Relaxed structures from a DFT study of Sn on Ga's site in free-standing monolayer GaTe

They can include metastable forms and reference structures, such as a clean host or a free molecule. Learned potentials proposed many of the starting structures, and made any amorphous part.

A slab (Ga71SnTe72, charge -1), relaxed in HSE06:
144
Lattice="24.5458 0 0 -12.2729 21.2573 0 0 0 21" pbc="T T F"
Te -0.012 2.543 7.508
Te -10.081 19.98 7.518
Te 4.095 2.365 7.723
Te 8.207 2.368 7.745
Te 6.154 5.926 7.746
Te 2.068 5.96 7.74
Te -6.077 20.069 7.741
Te 12.3 2.364 7.801
Te 16.39 2.358 7.839
Te -2.066 5.912 7.796
Te 10.247 5.918 7.785
Te 14.332 5.906 7.818
Te 18.417 5.884 7.831
Te -4.097 9.451 7.805
Te 0 9.469 7.778
Te 4.109 9.487 7.772
Te 8.197 9.473 7.803
Te 12.279 9.463 7.819
Te 16.363 9.45 7.827
Te -6.138 12.986 7.806
Te -2.04 12.995 7.799
Te 2.063 13.012 7.811
Te 6.156 13.031 7.823
Te 10.236 13.02 7.843
Te 14.302 13.012 7.834
Te -8.188 16.516 7.801
Te -4.074 16.524 7.779
Te 0.026 16.539 7.81
Te -2.003 20.074 7.77
Te 2.089 20.074 7.82
Te 4.132 16.558 7.867
Te 10.329 20.138 7.909
Te 20.465 2.282 7.955
Te 8.246 16.609 7.992
Te 12.209 16.588 7.962
Te 6.23 20.095 7.989
Ga 0.35 0.21 8.893
Ga 2.002 3.553 8.912
Ga -8.193 21.216 8.916
Ga 8.215 0.003 9.001
Ga -1.979 3.528 9.024
Ga 6.14 3.546 8.973
Ga 10.236 3.547 9.024
Ga 0.003 7.093 9.007
Ga 4.108 7.113 9.002
Ga 8.189 7.094 9.025
Ga -2.044 10.631 9.046
Ga 2.053 10.637 9.035
Ga 6.145 10.657 9.047
Ga -4.089 14.173 9.046
Ga -6.129 17.715 9.009
Ga -2.035 17.719 9.034
Ga -10.208 17.783 9.034
Ga 0.028 21.253 9.045
Ga 16.386 0.006 9.117
Ga 14.34 3.54 9.07
Ga 18.423 3.533 9.12
Ga -4.089 7.091 9.065
Ga 12.283 7.094 9.056
Ga 16.377 7.081 9.073
Ga -6.131 10.633 9.065
Ga 14.319 10.646 9.075
Ga 10.234 10.652 9.073
Ga -8.177 14.173 9.067
Ga 0.006 14.176 9.055
Ga 4.105 14.186 9.087
Ga 8.197 14.192 9.121
Ga 12.27 14.194 9.125
Ga 2.064 17.722 9.085
Ga 6.15 17.724 9.196
Ga 10.253 17.878 9.304
Ga 8.33 21.202 9.3
Ga 1.998 3.499 11.375
Ga 6.135 3.543 11.423
Ga -8.232 21.239 11.378
Ga 8.182 0.004 11.45
Ga -2 3.522 11.491
Ga 10.223 3.545 11.476
Ga 14.327 3.542 11.523
Ga -4.091 7.082 11.516
Ga 0.005 7.079 11.459
Ga 4.091 7.081 11.451
Ga 8.18 7.084 11.478
Ga 12.277 7.09 11.507
Ga 16.374 7.082 11.527
Ga -6.131 10.631 11.518
Ga -2.046 10.623 11.499
Ga 2.043 10.619 11.488
Ga 6.121 10.616 11.499
Ga 10.23 10.641 11.526
Ga 14.319 10.643 11.528
Ga -8.183 14.173 11.518
Ga -4.095 14.174 11.499
Ga -0.007 14.168 11.506
Ga 4.082 14.162 11.54
Ga -6.137 17.722 11.461
Ga -2.054 17.719 11.488
Ga 2.032 17.713 11.539
Ga -10.216 17.765 11.501
Sn 11.982 21.062 11.505
Ga -0.018 21.252 11.497
Ga 18.419 3.525 11.569
Ga 8.148 14.138 11.566
Ga 12.261 14.195 11.574
Ga 6.113 17.703 11.647
Ga 4.042 21.248 11.562
Ga 10.137 17.825 11.792
Ga 8.226 21.13 11.786
Te 4.073 2.353 12.615
Te 8.166 2.366 12.703
Te 12.257 2.363 12.742
Te -2.028 5.902 12.726
Te 2.053 5.867 12.659
Te 6.131 5.89 12.704
Te 10.221 5.902 12.735
Te 0.003 9.431 12.732
Te 4.08 9.421 12.736
Te 8.174 9.436 12.744
Te -8.169 16.547 12.732
Te -4.101 16.544 12.733
Te -6.156 20.103 12.662
Te -2.07 20.082 12.735
Te 0.036 2.401 12.784
Te 16.347 2.366 12.808
Te 20.495 2.38 12.793
Te 14.315 5.909 12.766
Te 18.415 5.911 12.79
Te -4.085 9.449 12.763
Te 12.273 9.445 12.768
Te 16.368 9.451 12.768
Te 6.101 12.938 12.794
Te -6.13 12.994 12.765
Te -2.053 12.986 12.75
Te 2.025 12.969 12.759
Te 10.221 12.978 12.811
Te 14.326 12.996 12.793
Te -0.029 16.528 12.758
Te 4.036 16.503 12.826
Te 12.308 16.567 12.798
Te -10.148 20.084 12.799
Te 1.982 20.074 12.792
Te 8.118 16.431 12.876
Te 6.013 20.078 12.873
Te 9.731 19.798 13.492

A slab (Ga71SnTe72, charge +1), relaxed in rev-vdW-DF2:
144
Lattice="24.6431 0 0 -12.3216 21.3416 0 0 0 21" pbc="T T F"
Te 0 2.441 7.964
Te 4.117 2.376 7.985
Te 8.219 2.373 7.985
Te 12.322 2.371 7.984
Te 16.424 2.372 7.985
Te 20.526 2.376 7.984
Te -2.057 5.94 7.99
Te 2.058 5.941 7.99
Te 6.164 5.931 7.985
Te 10.269 5.929 7.981
Te 14.374 5.929 7.98
Te 18.479 5.931 7.985
Te -4.107 9.489 7.987
Te 0 9.488 7.991
Te 4.108 9.489 7.987
Te 8.214 9.485 7.984
Te 12.322 9.484 7.98
Te 16.429 9.485 7.984
Te -6.157 13.04 7.987
Te -2.052 13.042 7.992
Te 2.053 13.042 7.991
Te 6.158 13.04 7.987
Te 10.267 13.037 7.985
Te 14.377 13.037 7.985
Te -8.206 16.591 7.992
Te -4.104 16.597 7.99
Te 0 16.598 7.992
Te 4.104 16.597 7.99
Te 8.205 16.59 7.991
Te 12.322 16.585 7.983
Te -10.208 20.12 7.963
Te 10.209 20.121 7.965
Te -6.148 20.154 7.991
Te -2.05 20.154 7.987
Te 2.05 20.154 7.987
Te 6.148 20.153 7.99
Ga 0.001 0 8.973
Ga 4.143 0.015 9.265
Ga 8.232 0.007 9.268
Ga 12.322 0.004 9.268
Ga 16.413 0.006 9.268
Ga 20.498 0.015 9.265
Ga 2.087 3.581 9.264
Ga 6.179 3.567 9.267
Ga 10.274 3.563 9.265
Ga 14.369 3.563 9.265
Ga 18.464 3.567 9.267
Ga 22.555 3.581 9.264
Ga 0 7.124 9.271
Ga 4.121 7.125 9.268
Ga 8.222 7.116 9.264
Ga 12.322 7.114 9.262
Ga 16.421 7.116 9.264
Ga 20.523 7.125 9.269
Ga -2.055 10.673 9.272
Ga 2.056 10.673 9.272
Ga 6.165 10.669 9.268
Ga 10.27 10.662 9.264
Ga 14.374 10.662 9.264
Ga 18.479 10.669 9.267
Ga -4.106 14.225 9.271
Ga 0 14.227 9.273
Ga 4.106 14.224 9.271
Ga 8.212 14.21 9.269
Ga 12.322 14.204 9.267
Ga 16.432 14.21 9.268
Ga 10.264 17.742 9.264
Ga 14.378 17.744 9.265
Ga -6.15 17.78 9.271
Ga -2.05 17.785 9.271
Ga 2.05 17.785 9.272
Ga 6.15 17.779 9.271
Sn 0.003 -0.001 11.658
Ga 4.169 0.017 11.722
Ga 8.237 0.007 11.726
Ga 12.322 0.003 11.726
Ga 16.407 0.007 11.726
Ga 20.476 0.017 11.722
Ga 2.099 3.6 11.722
Ga 6.181 3.568 11.725
Ga 10.274 3.562 11.722
Ga 14.369 3.563 11.722
Ga 18.462 3.568 11.725
Ga 22.544 3.6 11.721
Ga 0 7.128 11.728
Ga 4.124 7.129 11.726
Ga 8.222 7.116 11.722
Ga 12.322 7.114 11.719
Ga 16.421 7.116 11.722
Ga 20.52 7.129 11.726
Ga -2.055 10.674 11.729
Ga 2.056 10.674 11.729
Ga 6.164 10.67 11.725
Ga 10.27 10.662 11.722
Ga 14.374 10.662 11.722
Ga 18.479 10.67 11.725
Ga -4.104 14.224 11.729
Ga 0 14.228 11.73
Ga 4.105 14.224 11.729
Ga 8.21 14.206 11.726
Ga 12.322 14.203 11.726
Ga 16.434 14.206 11.726
Ga 10.255 17.722 11.721
Ga 14.389 17.724 11.722
Ga -6.146 17.777 11.727
Ga -2.049 17.785 11.729
Ga 2.049 17.784 11.729
Ga 6.147 17.777 11.727
Te 4.117 2.376 13.009
Te 8.221 2.374 13.008
Te 12.322 2.373 13.005
Te 16.422 2.374 13.007
Te 20.526 2.376 13.009
Te 0 2.466 13.035
Te -2.061 5.947 13.011
Te 2.061 5.947 13.011
Te 6.167 5.932 13.007
Te 10.271 5.93 13.004
Te 14.373 5.93 13.004
Te 18.477 5.932 13.007
Te -4.11 9.49 13.01
Te 0 9.489 13.011
Te 4.11 9.491 13.01
Te 8.216 9.484 13.005
Te 12.322 9.482 13.003
Te 16.428 9.484 13.005
Te -6.157 13.038 13.011
Te -2.053 13.042 13.012
Te 2.053 13.042 13.011
Te 6.158 13.038 13.01
Te 10.267 13.034 13.007
Te 14.377 13.034 13.007
Te -8.201 16.584 13.009
Te -4.102 16.596 13.012
Te 0 16.598 13.011
Te 4.103 16.596 13.011
Te 8.202 16.584 13.009
Te 12.321 16.586 13.011
Te -10.184 20.108 13.037
Te 10.187 20.108 13.034
Te -6.139 20.152 13.01
Te -2.047 20.156 13.011
Te 2.048 20.155 13.01
Te 6.141 20.152 13.01

A slab (Ga71SnTe72, net moment 1 μB), relaxed in rev-vdW-DF2:
144
Lattice="24.6431 0 0 -12.3216 21.3416 0 0 0 21" pbc="T T F"
Te 0 2.451 7.876
Te -10.181 20.106 7.862
Te 10.177 20.103 7.858
Te 4.104 2.37 7.998
Te 8.215 2.375 7.959
Te 12.321 2.371 7.966
Te 16.428 2.375 7.958
Te 20.539 2.37 7.996
Te -2.055 5.925 7.973
Te 2.055 5.925 7.974
Te 6.165 5.925 7.958
Te 10.267 5.927 7.961
Te 14.375 5.927 7.96
Te 18.478 5.925 7.957
Te -4.109 9.488 7.954
Te 0 9.483 7.965
Te 4.108 9.488 7.955
Te 8.214 9.483 7.965
Te 12.321 9.485 7.96
Te 16.428 9.484 7.964
Te -6.157 13.036 7.954
Te -2.055 13.04 7.96
Te 2.054 13.04 7.96
Te 6.157 13.036 7.955
Te 10.27 13.037 7.956
Te 14.372 13.037 7.956
Te -8.212 16.592 7.97
Te -4.106 16.598 7.965
Te 0 16.599 7.961
Te 4.105 16.597 7.965
Te 8.211 16.591 7.969
Te 12.322 16.6 7.99
Te -6.157 20.157 7.974
Te -2.049 20.154 7.957
Te 2.048 20.154 7.957
Te 6.156 20.157 7.972
Ga 12.318 21.32 8.982
Ga 8.225 0.003 9.242
Ga 16.417 0.003 9.242
Ga -2.037 3.555 9.248
Ga 2.036 3.555 9.25
Ga 6.173 3.563 9.249
Ga 10.267 3.558 9.241
Ga 14.376 3.558 9.24
Ga 18.47 3.563 9.247
Ga 0 7.114 9.245
Ga 4.115 7.118 9.24
Ga 8.215 7.111 9.24
Ga 12.321 7.113 9.239
Ga 16.428 7.111 9.239
Ga 20.528 7.119 9.239
Ga -6.159 10.67 9.237
Ga -2.057 10.669 9.238
Ga 2.057 10.669 9.239
Ga 6.159 10.67 9.238
Ga 10.27 10.669 9.239
Ga 14.373 10.669 9.239
Ga -4.109 14.223 9.239
Ga 0 14.226 9.238
Ga 4.108 14.223 9.239
Ga 8.211 14.214 9.24
Ga 12.321 14.212 9.244
Ga 16.432 14.215 9.239
Ga -10.256 17.793 9.238
Ga -6.158 17.782 9.243
Ga -2.051 17.787 9.24
Ga 2.051 17.786 9.24
Ga 6.157 17.781 9.242
Ga 10.255 17.792 9.236
Ga -8.219 21.326 9.244
Ga 0 21.339 9.24
Ga 8.218 21.326 9.241
Sn 0.006 0.026 11.748
Ga 8.233 0.004 11.701
Ga 12.322 -0.002 11.696
Ga 16.411 0.004 11.701
Ga -2.054 3.589 11.712
Ga 2.053 3.589 11.714
Ga 6.172 3.564 11.705
Ga 10.267 3.559 11.698
Ga 14.375 3.559 11.698
Ga 18.47 3.564 11.703
Ga 0 7.121 11.701
Ga 4.121 7.132 11.699
Ga 8.216 7.111 11.697
Ga 12.322 7.113 11.697
Ga 16.427 7.111 11.697
Ga 20.522 7.132 11.698
Ga -6.16 10.672 11.694
Ga -2.058 10.672 11.696
Ga 2.058 10.672 11.696
Ga 6.161 10.673 11.694
Ga 10.27 10.669 11.697
Ga 14.373 10.669 11.697
Ga -4.108 14.222 11.696
Ga 0 14.227 11.696
Ga 4.108 14.223 11.696
Ga 8.209 14.21 11.699
Ga 12.322 14.209 11.7
Ga 16.435 14.209 11.698
Ga -10.248 17.769 11.701
Ga -6.154 17.78 11.7
Ga -2.05 17.786 11.698
Ga 2.05 17.786 11.697
Ga 6.154 17.78 11.698
Ga 10.249 17.771 11.699
Ga -8.193 21.326 11.708
Ga 8.194 21.328 11.704
Te 4.106 2.369 12.965
Te 8.22 2.375 12.986
Te 12.322 2.371 12.972
Te 16.423 2.375 12.985
Te 20.536 2.369 12.963
Te 6.167 5.931 12.985
Te 10.268 5.928 12.976
Te 14.375 5.928 12.976
Te 18.477 5.931 12.984
Te -2.067 5.952 12.979
Te 2.066 5.953 12.98
Te -4.113 9.498 12.981
Te 0 9.492 12.974
Te 4.113 9.498 12.981
Te 8.214 9.485 12.97
Te 12.322 9.485 12.976
Te 16.429 9.484 12.97
Te -6.154 13.033 12.981
Te -2.054 13.041 12.975
Te 2.054 13.041 12.975
Te 6.154 13.034 12.982
Te 10.269 13.034 12.984
Te 14.375 13.034 12.984
Te -8.205 16.581 12.975
Te -4.102 16.595 12.974
Te 0 16.598 12.976
Te 4.103 16.595 12.974
Te 8.206 16.583 12.974
Te 12.321 16.596 12.958
Te -6.139 20.153 12.978
Te -2.042 20.153 12.983
Te 2.044 20.153 12.983
Te 6.142 20.154 12.976
Te -0.002 2.578 13.142
Te -10.122 20.064 13.118
Te 10.129 20.07 13.111

A slab (Ga71SnTe72, charge -1), relaxed in r2SCAN+rVV10:
144
Lattice="24.3866 0 0 -12.1933 21.1194 0 0 0 21" pbc="T T F"
Te -0.018 2.536 7.519
Te -10.014 19.841 7.541
Te 4.062 2.342 7.765
Te 8.15 2.349 7.78
Te 12.214 2.346 7.84
Te -2.058 5.875 7.825
Te 2.053 5.924 7.771
Te 6.109 5.884 7.781
Te 10.175 5.877 7.824
Te -4.074 9.389 7.84
Te -0.003 9.408 7.813
Te 4.082 9.425 7.81
Te 8.139 9.408 7.844
Te -6.1 12.899 7.843
Te -2.029 12.908 7.838
Te -8.138 16.404 7.839
Te -4.048 16.413 7.817
Te 0.024 16.429 7.849
Te -6.037 19.934 7.776
Te -1.99 19.941 7.808
Te 16.276 2.341 7.868
Te 18.292 5.847 7.861
Te 14.234 5.866 7.855
Te 12.195 9.399 7.858
Te 16.253 9.388 7.864
Te 2.048 12.925 7.85
Te 6.116 12.946 7.862
Te 10.167 12.93 7.878
Te 14.207 12.924 7.869
Te 4.102 16.447 7.903
Te 2.074 19.942 7.856
Te 10.266 20.011 7.918
Te 20.325 2.27 7.982
Te 8.19 16.5 8.025
Te 12.13 16.475 7.998
Te 6.186 19.961 8.018
Ga 0.35 0.217 8.9
Ga 1.977 3.53 8.947
Ga 8.16 0 9.045
Ga 6.096 3.52 9.015
Ga 0 7.045 9.044
Ga 4.079 7.065 9.045
Ga -8.145 21.067 8.956
Ga -1.967 3.503 9.053
Ga 10.163 3.521 9.068
Ga 14.242 3.515 9.112
Ga -4.068 7.044 9.104
Ga 8.13 7.043 9.07
Ga 12.198 7.045 9.101
Ga 16.267 7.033 9.115
Ga -6.094 10.562 9.109
Ga -2.034 10.559 9.089
Ga 2.037 10.565 9.079
Ga 6.103 10.587 9.094
Ga 10.164 10.58 9.118
Ga 14.223 10.575 9.12
Ga -8.126 14.076 9.111
Ga -4.065 14.078 9.091
Ga 0.004 14.081 9.1
Ga 4.077 14.091 9.132
Ga -6.09 17.596 9.052
Ga -2.025 17.601 9.079
Ga 2.048 17.605 9.13
Ga -10.143 17.669 9.075
Ga 0.026 21.112 9.09
Ga 16.278 0.007 9.156
Ga 18.295 3.512 9.154
Ga 8.145 14.098 9.164
Ga 12.188 14.095 9.167
Ga 6.106 17.606 9.235
Ga 10.188 17.77 9.33
Ga 8.28 21.063 9.32
Ga 1.969 3.464 11.384
Ga 6.092 3.517 11.438
Ga -8.187 21.091 11.394
Ga 8.127 0.001 11.468
Ga -1.989 3.494 11.493
Ga 10.151 3.519 11.495
Ga 14.23 3.516 11.539
Ga 0 7.03 11.469
Ga 4.059 7.029 11.468
Ga 8.122 7.034 11.497
Ga 12.192 7.041 11.526
Ga 16.264 7.033 11.542
Ga 20.316 7.032 11.528
Ga -2.036 10.55 11.515
Ga 2.027 10.546 11.506
Ga 6.077 10.545 11.52
Ga -6.094 10.558 11.535
Ga 10.16 10.57 11.545
Ga 14.221 10.572 11.547
Ga -4.071 14.078 11.518
Ga -0.009 14.073 11.525
Ga 16.254 14.073 11.536
Ga -10.147 17.648 11.516
Ga -6.098 17.602 11.478
Ga -2.043 17.601 11.506
Sn 11.911 20.901 11.485
Ga -0.019 21.111 11.515
Ga 18.289 3.502 11.576
Ga 8.097 14.046 11.583
Ga 4.055 14.069 11.559
Ga 12.178 14.096 11.589
Ga 2.019 17.596 11.557
Ga 4.016 21.111 11.575
Ga 6.072 17.586 11.659
Ga 10.074 17.714 11.79
Ga 8.176 20.996 11.78
Te 4.038 2.333 12.628
Te 8.107 2.347 12.729
Te 2.031 5.817 12.677
Te 6.086 5.847 12.73
Te -2.019 5.857 12.74
Te -6.121 19.968 12.684
Te 12.174 2.345 12.766
Te 16.238 2.349 12.83
Te 0.019 2.36 12.797
Te 20.357 2.362 12.797
Te 10.15 5.86 12.761
Te 14.218 5.867 12.79
Te 18.291 5.869 12.812
Te -4.061 9.382 12.787
Te -0.001 9.365 12.755
Te 4.049 9.355 12.762
Te 8.117 9.371 12.77
Te 12.19 9.381 12.794
Te 16.258 9.387 12.791
Te -6.093 12.904 12.791
Te -2.042 12.897 12.775
Te 2.011 12.881 12.784
Te 6.062 12.855 12.819
Te 10.153 12.892 12.839
Te 14.229 12.908 12.82
Te -8.117 16.433 12.754
Te -4.076 16.433 12.759
Te -0.029 16.419 12.783
Te 12.223 16.46 12.81
Te -10.087 19.945 12.833
Te -2.059 19.948 12.761
Te 1.972 19.943 12.815
Te 8.07 16.332 12.895
Te 4.011 16.396 12.851
Te 5.983 19.948 12.887
Te 9.719 19.704 13.481

A slab (Ga71SnTe72, charge -1), relaxed in rev-vdW-DF2:
144
Lattice="24.6431 0 0 -12.3216 21.3416 0 0 0 21" pbc="T T F"
Te -0.017 2.624 7.515
Te -10.158 20.079 7.713
Te 2.08 5.981 7.848
Te 4.109 2.353 7.874
Te 8.23 2.375 7.871
Te 12.331 2.374 7.916
Te 16.43 2.373 7.921
Te 6.174 5.944 7.874
Te 10.276 5.942 7.912
Te 14.375 5.937 7.929
Te 18.472 5.928 7.916
Te -2.087 5.956 7.874
Te -4.122 9.5 7.916
Te -0.001 9.51 7.887
Te 4.127 9.519 7.902
Te 8.226 9.51 7.938
Te 12.321 9.507 7.948
Te 16.418 9.501 7.947
Te -6.167 13.044 7.934
Te -2.054 13.047 7.923
Te 2.069 13.057 7.93
Te 6.182 13.076 7.95
Te -4.101 16.59 7.918
Te 0.017 16.599 7.928
Te -6.119 20.144 7.894
Te -2.022 20.149 7.89
Te 2.077 20.151 7.92
Te 20.524 2.321 7.99
Te 10.28 13.074 7.975
Te 14.356 13.07 7.968
Te -8.24 16.602 7.974
Te 4.138 16.613 7.97
Te 6.215 20.164 8.032
Te 10.34 20.216 7.979
Te 8.279 16.669 8.082
Te 12.287 16.657 8.097
Ga 0.251 0.302 9.037
Ga 1.981 3.558 9.029
Ga -1.987 3.548 9.086
Ga 6.161 3.559 9.133
Ga -0.003 7.118 9.125
Ga -8.238 21.289 9.112
Ga 8.242 0.002 9.158
Ga 16.437 0.009 9.223
Ga 10.265 3.56 9.174
Ga 14.383 3.558 9.198
Ga 18.477 3.561 9.21
Ga -4.114 7.123 9.183
Ga 4.117 7.133 9.153
Ga 8.212 7.119 9.182
Ga 12.322 7.125 9.204
Ga 16.431 7.117 9.205
Ga -6.159 10.679 9.211
Ga -2.055 10.67 9.185
Ga 2.058 10.673 9.181
Ga 6.165 10.695 9.205
Ga 10.271 10.697 9.23
Ga 14.37 10.695 9.23
Ga -8.211 14.232 9.232
Ga -4.108 14.226 9.203
Ga 0.004 14.227 9.2
Ga 4.118 14.237 9.228
Ga -6.155 17.785 9.19
Ga -2.047 17.788 9.186
Ga 2.065 17.791 9.215
Ga -10.26 17.886 9.249
Ga 0.017 21.336 9.182
Ga 8.228 14.256 9.265
Ga 12.32 14.253 9.286
Ga 6.171 17.796 9.297
Ga 8.311 21.306 9.326
Ga 10.297 17.952 9.4
Ga 1.968 3.453 11.501
Ga -2.004 3.486 11.559
Ga 6.159 3.553 11.586
Ga 10.257 3.558 11.631
Ga -0.002 7.089 11.581
Ga 4.095 7.08 11.608
Ga 8.206 7.11 11.639
Ga 20.535 7.087 11.639
Ga 2.049 10.649 11.639
Ga -2.052 10.651 11.643
Ga -6.146 17.782 11.647
Ga -2.052 17.784 11.644
Ga -8.225 21.305 11.583
Ga -4.081 21.339 11.613
Ga -0.009 21.336 11.639
Ga 14.375 3.558 11.655
Ga 18.468 3.552 11.663
Ga 12.318 7.12 11.66
Ga 16.43 7.113 11.663
Ga 6.139 10.65 11.661
Ga -6.148 10.656 11.668
Ga 10.267 10.687 11.688
Ga 14.37 10.689 11.688
Ga -8.2 14.206 11.687
Ga -4.105 14.218 11.661
Ga -0.003 14.216 11.657
Ga 4.1 14.216 11.686
Ga 8.187 14.204 11.719
Ga 12.315 14.258 11.74
Ga -10.213 17.831 11.725
Ga 2.043 17.783 11.674
Sn 12.193 20.941 11.694
Ga 4.062 21.336 11.677
Ga 6.138 17.779 11.752
Ga 8.215 21.269 11.805
Ga 10.185 17.871 11.881
Te 4.077 2.368 12.795
Te 2.031 5.839 12.812
Te -0.01 2.289 12.911
Te 8.2 2.372 12.892
Te 12.307 2.371 12.91
Te 16.412 2.377 12.95
Te 20.555 2.399 12.898
Te -2.033 5.871 12.85
Te 6.152 5.908 12.895
Te 10.258 5.924 12.918
Te 14.37 5.929 12.933
Te 18.479 5.927 12.94
Te 0 9.445 12.898
Te 4.085 9.44 12.916
Te -4.092 9.457 12.93
Te 8.204 9.473 12.931
Te 16.431 9.484 12.941
Te -2.052 13.021 12.928
Te 2.039 13.013 12.934
Te -8.168 16.571 12.95
Te -4.095 16.596 12.927
Te -0.014 16.589 12.932
Te -6.136 20.177 12.872
Te -2.05 20.156 12.92
Te 12.318 9.482 12.953
Te -6.138 13.018 12.955
Te 6.127 12.995 12.97
Te 10.261 13.038 12.999
Te 14.381 13.046 12.987
Te 8.149 16.528 13.038
Te 4.064 16.579 12.981
Te 12.344 16.649 12.988
Te 2.008 20.155 12.95
Te 6.067 20.17 12.997
Te -10.027 20.098 13.151
Te 9.856 19.994 13.485
